Relaxed structures from a DFT study of the gas-phase addition RuO4 + NH3 → RuO3(NH2)(OH)

They can include metastable forms and fragments. Learned potentials proposed many of the starting structures.

A free molecule (3 H, 1 N, 4 O and 1 Ru atoms, singlet), relaxed in ωB97X-D3(BJ):
9
pbc="F F F"
Ru 0.133 0.634 0.333
N -1.103 -0.51 -0.566
H -0.74 -1.425 -0.792
H -1.747 -0.085 -1.217
O 0.917 -1.188 0.393
H 1.873 -1.08 0.305
O -0.85 1.814 -0.343
O 1.67 1.13 -0.069
O -0.151 0.709 1.955
